Relaxed structures: Cmcm HfSi2(010) on P-6m2 WC(10-10)

5 cells of HfSi2(010) on 8 of WC(10-10), with [201] along [1-213]; the film is strained by +0.7% and −1.5% in the plane and +0.5% along its normal. The learned potential PET-MAD placed the film on the substrate, for up to three pairs of terminations. DFT then relaxed up to 6 Å on each side of the interface, with the rest of the substrate held and the rest of the film rigid, and the same atoms of each slab alone.

The interface (40 C, 20 Hf, 40 Si and 40 W atoms), relaxed in r2SCAN+rVV10:
140
Lattice="5.6658 5.8098 0 -5.6658 5.8098 0 0 0 38.4" pbc="T T F"
W -0.002 2.905 6.619
W 2.83 2.905 6.619
W -2.835 5.809 6.619
W -0.002 5.809 6.619
W 2.83 5.809 6.619
W 5.663 5.809 6.619
W -0.002 8.714 6.619
W 2.83 8.714 6.619
C 1.413 1.452 7.345
C -1.42 4.357 7.345
C 1.413 4.357 7.345
C 4.246 4.357 7.345
C -1.42 7.262 7.345
C 1.413 7.262 7.345
C 4.246 7.262 7.345
C 1.413 10.167 7.345
W -0.001 1.452 9.05
W -2.834 4.357 9.05
W -0.002 4.357 9.05
W 2.831 4.357 9.05
W -2.834 7.262 9.05
W -0.001 7.262 9.05
W 2.831 7.262 9.05
W -0.001 10.167 9.05
C -1.421 2.905 9.906
C 1.411 2.905 9.906
C -4.254 5.81 9.906
C -1.421 5.81 9.906
C 1.411 5.81 9.906
C 4.244 5.81 9.906
C -1.422 8.715 9.906
C 1.411 8.715 9.906
W 0 0 11.58
W -2.833 2.905 11.58
W 0 2.905 11.58
W 2.833 2.905 11.58
W -2.833 5.81 11.58
W 0 5.81 11.58
W 2.833 5.81 11.58
W 0 8.715 11.58
C -1.416 1.453 12.418
C 1.416 1.452 12.418
C -4.249 4.357 12.418
C -1.416 4.357 12.418
C 1.416 4.357 12.418
C 4.249 4.357 12.418
C -1.416 7.262 12.418
C 1.416 7.262 12.418
W -0.002 1.454 14.096
W -2.832 4.363 14.102
W -0.003 4.355 14.103
W 2.827 4.355 14.088
W -2.834 7.257 14.094
W 0.002 7.26 14.095
W 2.83 7.264 14.097
W 0.004 10.173 14.087
C -1.42 2.902 14.937
C -1.413 5.814 14.937
C 1.407 5.811 14.949
C 4.238 5.812 14.906
C -1.409 8.711 14.893
C 1.431 8.714 14.939
C 1.407 2.893 14.953
C -4.25 5.818 14.956
W -0.026 0.03 16.599
W -2.827 2.897 16.639
W 0.002 2.904 16.637
W -2.837 5.804 16.646
W -0.01 5.822 16.641
W 2.8 5.782 16.6
W -2.81 8.667 16.574
W 0.024 8.738 16.573
C -1.416 10.151 17.203
C -1.415 4.358 17.277
C 1.423 4.301 17.38
C -4.284 4.409 17.386
C -1.356 7.29 17.361
C 4.188 7.251 17.355
C -4.232 7.273 17.542
C 1.427 7.262 17.526
Si 4.331 4.446 19.057
Hf 1.906 3.229 19.335
Hf -4.612 5.697 19.335
Hf 3.107 6.885 19.337
Hf -0.126 7.777 19.313
Hf -1.355 4.46 19.406
Si -2.43 6.826 20.125
Si -0.272 2.095 20.191
Si 0.912 5.565 20.199
Si 2.059 9.141 20.185
Si 2.77 4.974 21.442
Si 0.196 9.725 21.423
Si 1.496 1.548 21.668
Si -1.911 2.714 21.735
Si -0.809 6.189 21.704
Hf 0.392 3.878 22.434
Hf -3.099 5.018 22.431
Hf 1.475 7.357 22.424
Hf 4.883 6.2 22.458
Hf -1.911 8.511 22.462
Si -0.218 2.127 24.538
Si 4.314 4.451 24.538
Si 0.915 5.613 24.538
Si -2.485 6.775 24.538
Si 2.048 9.099 24.538
Si 2.048 3.288 24.551
Si -1.352 4.45 24.551
Si -4.751 5.612 24.551
Si 3.181 6.774 24.551
Si -0.219 7.936 24.551
Hf 1.479 1.545 26.653
Hf -1.92 2.707 26.653
Hf 2.612 5.031 26.653
Hf -0.787 6.193 26.653
Hf 0.346 9.679 26.653
Si 0.346 3.869 27.417
Si -3.054 5.031 27.417
Si 4.878 6.193 27.417
Si 1.479 7.355 27.417
Si -1.921 8.517 27.417
Si 2.047 3.286 29.004
Si -1.353 4.448 29.004
Si -4.752 5.61 29.004
Si 3.18 6.772 29.004
Si -0.22 7.934 29.004
Hf -0.219 2.124 29.657
Hf 4.313 4.448 29.657
Hf 0.914 5.61 29.657
Hf -2.486 6.772 29.657
Hf 2.047 9.096 29.657
Si 1.479 1.548 31.82
Si -1.921 2.71 31.82
Si 0.351 3.87 31.805
Si -3.048 5.032 31.805
Si 2.612 5.034 31.82
Si -0.788 6.196 31.82
Si 4.884 6.194 31.805
Si 1.485 7.356 31.805
Si -1.915 8.518 31.805
Si 0.346 9.682 31.82

The strained slab of Cmcm HfSi2(010) alone (20 Hf and 40 Si atoms), relaxed in r2SCAN+rVV10:
60
Lattice="5.6658 5.8098 0 -5.6658 5.8098 0 0 0 26.88" pbc="T T F"
Si -1.115 10.31 6.729
Hf 2.42 3.412 7.84
Hf -4.649 5.588 7.84
Hf 3.502 6.705 7.827
Hf -0.065 8.104 7.827
Hf -1.114 4.5 7.922
Si 0.063 2.189 8.257
Si 1.149 5.702 8.339
Si -2.292 6.811 8.257
Si 2.288 9.107 8.339
Si -1.653 2.753 9.938
Si 2.951 5.068 9.857
Si -0.576 6.247 9.938
Si -3.947 7.405 9.921
Si 0.486 9.741 9.857
Hf 0.613 3.93 10.758
Hf -2.842 5.07 10.758
Hf 5.135 6.271 10.785
Hf 1.719 7.405 10.752
Hf -1.698 8.538 10.785
Si 0.02 2.176 12.856
Si 2.285 3.337 12.87
Si -1.114 4.499 12.87
Si -4.513 5.661 12.87
Si 1.153 5.662 12.856
Si -2.247 6.824 12.856
Si 3.419 6.823 12.87
Si 0.019 7.985 12.87
Si 2.286 9.148 12.856
Si -1.114 10.31 12.856
Hf -1.683 2.757 14.972
Hf 2.85 5.081 14.972
Hf -0.549 6.242 14.972
Hf -3.949 7.405 14.972
Hf 0.584 9.728 14.972
Si 0.583 3.919 15.735
Si -2.816 5.081 15.735
Si 5.116 6.243 15.735
Si 1.716 7.405 15.735
Si -1.683 8.567 15.735
Si 2.285 3.336 17.323
Si -1.115 4.497 17.323
Si -4.514 5.66 17.323
Si 3.418 6.821 17.323
Si 0.018 7.983 17.323
Hf 0.018 2.174 17.976
Hf 1.152 5.66 17.976
Hf -2.248 6.822 17.976
Hf 2.285 9.146 17.976
Hf -1.115 10.308 17.976
Si -1.683 2.76 20.139
Si 0.589 3.92 20.123
Si -2.81 5.082 20.123
Si 2.85 5.084 20.139
Si -0.55 6.246 20.139
Si 5.122 6.244 20.123
Si -3.949 7.408 20.139
Si 1.722 7.406 20.123
Si -1.677 8.568 20.123
Si 0.583 9.732 20.139

The interface (40 C, 20 Hf, 40 Si and 40 W atoms), relaxed in r2SCAN+rVV10:
140
Lattice="5.6658 5.8098 0 -5.6658 5.8098 0 0 0 38.4" pbc="T T F"
W -0.002 2.905 6.574
W 2.83 2.905 6.574
W -2.835 5.809 6.574
W -0.002 5.809 6.574
W 2.83 5.809 6.574
W 5.663 5.809 6.574
W -0.002 8.714 6.574
W 2.83 8.714 6.574
C 1.413 1.452 7.3
C -1.42 4.357 7.3
C 1.413 4.357 7.3
C 4.246 4.357 7.3
C -1.42 7.262 7.3
C 1.413 7.262 7.3
C 4.246 7.262 7.3
C 1.413 10.167 7.3
W -0.001 1.452 9.005
W -2.834 4.357 9.005
W -0.002 4.357 9.005
W 2.831 4.357 9.005
W -2.834 7.262 9.005
W -0.001 7.262 9.005
W 2.831 7.262 9.005
W -0.001 10.167 9.005
C -1.421 2.905 9.861
C 1.411 2.905 9.861
C -4.254 5.81 9.861
C -1.421 5.81 9.861
C 1.411 5.81 9.861
C 4.244 5.81 9.861
C -1.422 8.715 9.861
C 1.411 8.715 9.861
W 0 0 11.535
W -2.833 2.905 11.535
W 0 2.905 11.535
W 2.833 2.905 11.535
W -2.833 5.81 11.535
W 0 5.81 11.535
W 2.833 5.81 11.535
W 0 8.715 11.535
C -1.416 1.453 12.373
C 1.416 1.452 12.373
C -4.249 4.357 12.373
C -1.416 4.357 12.373
C 1.416 4.357 12.373
C 4.249 4.357 12.373
C -1.416 7.262 12.373
C 1.416 7.262 12.373
W 0 4.347 14.042
W 2.836 4.358 14.049
W -0.007 7.258 14.047
W 2.829 7.269 14.04
W -0.001 1.449 14.053
W -2.836 4.359 14.051
W -2.835 7.264 14.053
W -0.002 10.162 14.054
C -1.418 2.902 14.9
C 1.425 2.915 14.89
C -4.253 5.808 14.876
C -1.428 5.8 14.882
C 1.414 5.808 14.863
C 4.257 5.815 14.887
C -1.419 8.713 14.91
C 1.402 8.702 14.886
W 0.001 5.783 16.519
W 2.818 5.837 16.523
W 0.019 2.932 16.561
W -2.834 5.792 16.568
W 5.654 5.821 16.574
W -2.828 8.699 16.585
W -0.013 8.719 16.589
W 2.803 8.678 16.553
C -4.256 4.376 17.247
C -4.246 7.239 17.239
C -1.371 1.474 17.389
C -1.477 4.331 17.381
C 1.452 4.39 17.422
C 4.178 4.364 17.418
C -1.353 7.236 17.396
C 1.372 7.224 17.409
Si -1.448 2.907 18.75
Si 2.915 5.008 18.803
Si -0.197 6.538 18.836
Si -3.64 7.366 18.971
Si 0.731 10.06 18.952
Hf -1.446 8.696 19.647
Hf -0.381 0.682 19.743
Hf 0.747 3.978 19.718
Hf 2.003 7.613 19.681
Hf -2.535 5.112 19.766
Si -3.168 3.48 21.848
Si 2.502 3.46 21.826
Si -4.298 5.796 21.832
Si 1.368 5.798 21.793
Si -2.021 6.938 21.81
Si 3.624 6.951 21.843
Si 0.245 8.125 21.822
Si -0.905 10.464 21.803
Si 0.241 2.3 21.855
Si -0.885 4.635 21.856
Hf -1.464 2.889 23.959
Hf 3.069 5.213 23.959
Hf -0.331 6.375 23.959
Hf -3.73 7.537 23.959
Hf 0.802 9.861 23.959
Si -0.331 0.566 24.723
Si 0.802 4.052 24.723
Si -2.597 5.214 24.723
Si 1.935 7.537 24.723
Si -1.464 8.7 24.723
Si 2.503 3.472 26.287
Si -0.897 4.634 26.287
Si -4.296 5.796 26.287
Si 3.636 6.958 26.287
Si 0.237 8.12 26.287
Hf 0.237 2.31 27.049
Hf -3.163 3.472 27.049
Hf 1.37 5.796 27.049
Hf -2.029 6.958 27.049
Hf -0.896 10.444 27.049
Si -0.331 0.57 29.154
Si -1.464 2.891 29.173
Si 0.803 4.056 29.154
Si -2.597 5.218 29.154
Si 3.069 5.215 29.173
Si -0.331 6.377 29.173
Si -3.73 7.539 29.173
Si 1.936 7.542 29.154
Si -1.464 8.704 29.154
Si 0.802 9.863 29.173
Hf 2.5 3.468 31.24
Hf -0.9 4.63 31.24
Hf -4.299 5.792 31.24
Hf 3.633 6.954 31.24
Hf 0.233 8.116 31.24
Si 0.234 2.306 31.945
Si -3.166 3.468 31.945
Si 1.367 5.792 31.945
Si -2.033 6.954 31.945
Si -0.899 10.44 31.945

The strained slab of Cmcm HfSi2(010) alone (20 Hf and 40 Si atoms), relaxed in r2SCAN+rVV10:
60
Lattice="5.6658 5.8098 0 -5.6658 5.8098 0 0 0 25.92" pbc="T T F"
Si -1.529 2.836 6.632
Si 3.004 5.159 6.632
Si -0.395 6.321 6.632
Si -3.795 7.483 6.632
Si 0.738 9.807 6.632
Hf -0.395 0.512 7.218
Hf 0.738 3.998 7.218
Hf -2.662 5.16 7.218
Hf 1.871 7.483 7.218
Hf -1.529 8.645 7.218
Si 0.171 2.255 9.294
Si -3.228 3.417 9.294
Si 2.438 3.417 9.312
Si -0.962 4.579 9.312
Si -4.361 5.741 9.312
Si 1.304 5.741 9.294
Si -2.095 6.903 9.294
Si 3.571 6.903 9.312
Si 0.171 8.065 9.312
Si -0.962 10.389 9.294
Hf -1.529 2.836 11.417
Hf 3.004 5.16 11.417
Hf -0.395 6.322 11.417
Hf -3.795 7.484 11.417
Hf 0.738 9.807 11.417
Si -0.396 0.512 12.181
Si 0.737 3.998 12.181
Si -2.662 5.16 12.181
Si 1.871 7.484 12.181
Si -1.529 8.646 12.181
Si 2.438 3.418 13.744
Si -0.962 4.58 13.744
Si -4.361 5.742 13.744
Si 3.571 6.904 13.744
Si 0.172 8.066 13.744
Hf 0.172 2.256 14.506
Hf -3.227 3.418 14.506
Hf 1.305 5.742 14.506
Hf -2.094 6.904 14.506
Hf -0.961 10.39 14.506
Si -0.396 0.516 16.612
Si -1.529 2.837 16.631
Si 0.738 4.002 16.612
Si -2.662 5.164 16.612
Si 3.004 5.161 16.631
Si -0.396 6.323 16.631
Si -3.795 7.485 16.631
Si 1.871 7.488 16.612
Si -1.529 8.65 16.612
Si 0.737 9.809 16.631
Hf 2.435 3.414 18.697
Hf -0.965 4.576 18.697
Hf -4.364 5.738 18.697
Hf 3.568 6.9 18.697
Hf 0.168 8.062 18.697
Si 0.169 2.252 19.403
Si -3.23 3.414 19.403
Si 1.302 5.738 19.403
Si -2.097 6.9 19.403
Si -0.964 10.386 19.403

The interface (40 C, 20 Hf, 40 Si and 40 W atoms), relaxed in r2SCAN+rVV10:
140
Lattice="5.6658 5.8098 0 -5.6658 5.8098 0 0 0 38.4" pbc="T T F"
W -0.002 2.905 6.854
W 2.83 2.905 6.854
W -2.835 5.809 6.854
W -0.002 5.809 6.854
W 2.83 5.809 6.854
W 5.663 5.809 6.854
W -0.002 8.714 6.854
W 2.83 8.714 6.854
C 1.413 1.452 7.58
C -1.42 4.357 7.58
C 1.413 4.357 7.58
C 4.246 4.357 7.58
C -1.42 7.262 7.58
C 1.413 7.262 7.58
C 4.246 7.262 7.58
C 1.413 10.167 7.58
W -0.001 1.452 9.285
W -2.834 4.357 9.285
W -0.002 4.357 9.285
W 2.831 4.357 9.285
W -2.834 7.262 9.285
W -0.001 7.262 9.285
W 2.831 7.262 9.285
W -0.001 10.167 9.285
C -1.421 2.905 10.141
C 1.411 2.905 10.141
C -4.254 5.81 10.141
C -1.421 5.81 10.141
C 1.411 5.81 10.141
C 4.244 5.81 10.141
C -1.422 8.715 10.141
C 1.411 8.715 10.141
W 0 0 11.815
W -2.833 2.905 11.815
W 0 2.905 11.815
W 2.833 2.905 11.815
W -2.833 5.81 11.815
W 0 5.81 11.815
W 2.833 5.81 11.815
W 0 8.715 11.815
C -1.416 1.453 12.653
C 1.416 1.452 12.653
C -4.249 4.357 12.653
C -1.416 4.357 12.653
C 1.416 4.357 12.653
C 4.249 4.357 12.653
C -1.416 7.262 12.653
C 1.416 7.262 12.653
W -0.001 1.448 14.322
W -2.833 4.36 14.332
W 0.001 4.361 14.322
W 2.835 4.363 14.331
W -2.832 7.259 14.332
W -0.001 7.257 14.327
W 2.831 7.256 14.331
W 0.001 10.171 14.328
C -1.425 2.899 15.143
C 1.426 2.91 15.142
C -4.245 5.815 15.178
C -1.42 5.804 15.179
C 1.42 5.814 15.18
C 4.246 5.805 15.18
C -1.42 8.711 15.157
C 1.42 8.717 15.157
W -2.835 2.906 16.832
W 0 2.904 16.753
W 0.002 5.813 16.835
W -2.83 8.712 16.832
W 0.001 8.714 16.789
W -0.002 11.615 16.836
W -2.833 5.809 16.883
W 2.833 5.809 16.887
C -1.351 1.457 17.595
C 1.414 1.516 17.59
C -1.414 4.293 17.59
C 1.351 4.352 17.594
C -1.363 7.254 17.6
C 1.428 7.317 17.611
C -1.426 10.109 17.611
C 1.364 10.175 17.6
Si -0.688 1.131 19.346
Si 1.727 2.167 19.347
Si -1.727 3.635 19.346
Si 0.684 4.676 19.345
Si -0.648 6.964 19.352
Si 1.701 8.03 19.378
Si -1.717 9.399 19.377
Si 0.646 10.459 19.352
Si -2.833 5.807 19.58
Si 2.832 5.807 19.578
Hf 0.001 2.902 21.34
Hf -3.413 4.051 21.5
Hf 4.54 5.207 21.511
Hf 1.128 6.407 21.511
Hf -2.249 7.562 21.5
Si -1.137 5.209 22.246
Si -4.527 6.405 22.245
Si 2.259 4.06 22.259
Si 3.409 7.554 22.259
Si 0.001 8.712 22.285
Si -0.562 1.159 23.826
Si 0.564 4.644 23.826
Si -2.832 5.807 23.817
Si 1.702 8.134 23.839
Si -1.7 9.289 23.839
Hf 1.701 2.321 24.559
Hf -1.699 3.483 24.559
Hf 2.834 5.807 24.559
Hf -0.566 6.969 24.559
Hf 0.567 10.454 24.559
Si 0.002 2.9 26.673
Si -3.397 4.062 26.673
Si 2.269 4.063 26.659
Si -1.131 5.225 26.659
Si 4.535 5.224 26.673
Si -4.53 6.387 26.659
Si 1.135 6.386 26.673
Si -2.264 7.548 26.673
Si 3.402 7.549 26.659
Si 0.002 8.711 26.659
Hf -0.567 1.155 28.744
Hf 0.566 4.641 28.744
Hf -2.833 5.803 28.744
Hf 1.699 8.127 28.744
Hf -1.7 9.289 28.744
Si 1.699 2.316 29.597
Si -1.7 3.478 29.597
Si 2.832 5.802 29.597
Si -0.567 6.964 29.597
Si 0.566 10.45 29.597
Si -0.001 2.898 31.379
Si -3.401 4.06 31.379
Si 4.531 5.222 31.379
Si 1.132 6.384 31.379
Si -2.268 7.546 31.379
Hf 2.265 4.061 31.594
Hf -1.134 5.223 31.594
Hf -4.534 6.385 31.594
Hf 3.398 7.546 31.594
Hf -0.001 8.709 31.594

The strained slab of Cmcm HfSi2(010) alone (20 Hf and 40 Si atoms), relaxed in r2SCAN+rVV10:
60
Lattice="5.6658 5.8098 0 -5.6658 5.8098 0 0 0 25.6" pbc="T T F"
Si 1.705 2.316 6.62
Si -1.694 3.478 6.62
Si 2.838 5.802 6.62
Si -0.561 6.964 6.62
Si 0.572 10.45 6.62
Si -0.561 1.155 6.697
Si 0.572 4.64 6.697
Si -2.828 5.802 6.697
Si 1.705 8.126 6.697
Si -1.694 9.288 6.697
Hf 0.005 2.897 8.855
Hf -3.394 4.059 8.855
Hf 4.538 5.221 8.855
Hf 1.138 6.383 8.855
Hf -2.261 7.545 8.855
Si 2.272 4.059 9.507
Si -1.128 5.221 9.507
Si -4.527 6.383 9.507
Si 3.405 7.545 9.507
Si 0.005 8.707 9.507
Si -0.561 1.154 11.094
Si 0.572 4.64 11.094
Si -2.827 5.802 11.094
Si 1.705 8.126 11.094
Si -1.694 9.288 11.094
Hf 1.705 2.316 11.864
Hf -1.694 3.478 11.864
Hf 2.839 5.802 11.864
Hf -0.561 6.964 11.864
Hf 0.572 10.45 11.864
Si 0.007 2.896 13.978
Si -3.393 4.058 13.978
Si 2.273 4.059 13.965
Si -1.126 5.221 13.965
Si 4.539 5.22 13.978
Si -4.526 6.382 13.965
Si 1.14 6.381 13.978
Si -2.26 7.543 13.978
Si 3.406 7.544 13.965
Si 0.007 8.706 13.965
Hf -0.562 1.15 16.049
Hf 0.571 4.636 16.049
Hf -2.829 5.798 16.049
Hf 1.704 8.122 16.049
Hf -1.695 9.284 16.049
Si 1.704 2.312 16.903
Si -1.696 3.474 16.903
Si 2.837 5.798 16.903
Si -0.562 6.96 16.903
Si 0.571 10.445 16.903
Si 0.003 2.894 18.684
Si -3.396 4.056 18.684
Si 4.536 5.218 18.684
Si 1.137 6.38 18.684
Si -2.263 7.542 18.684
Hf 2.27 4.056 18.9
Hf -1.13 5.218 18.9
Hf -4.529 6.38 18.9
Hf 3.403 7.542 18.9
Hf 0.003 8.704 18.9
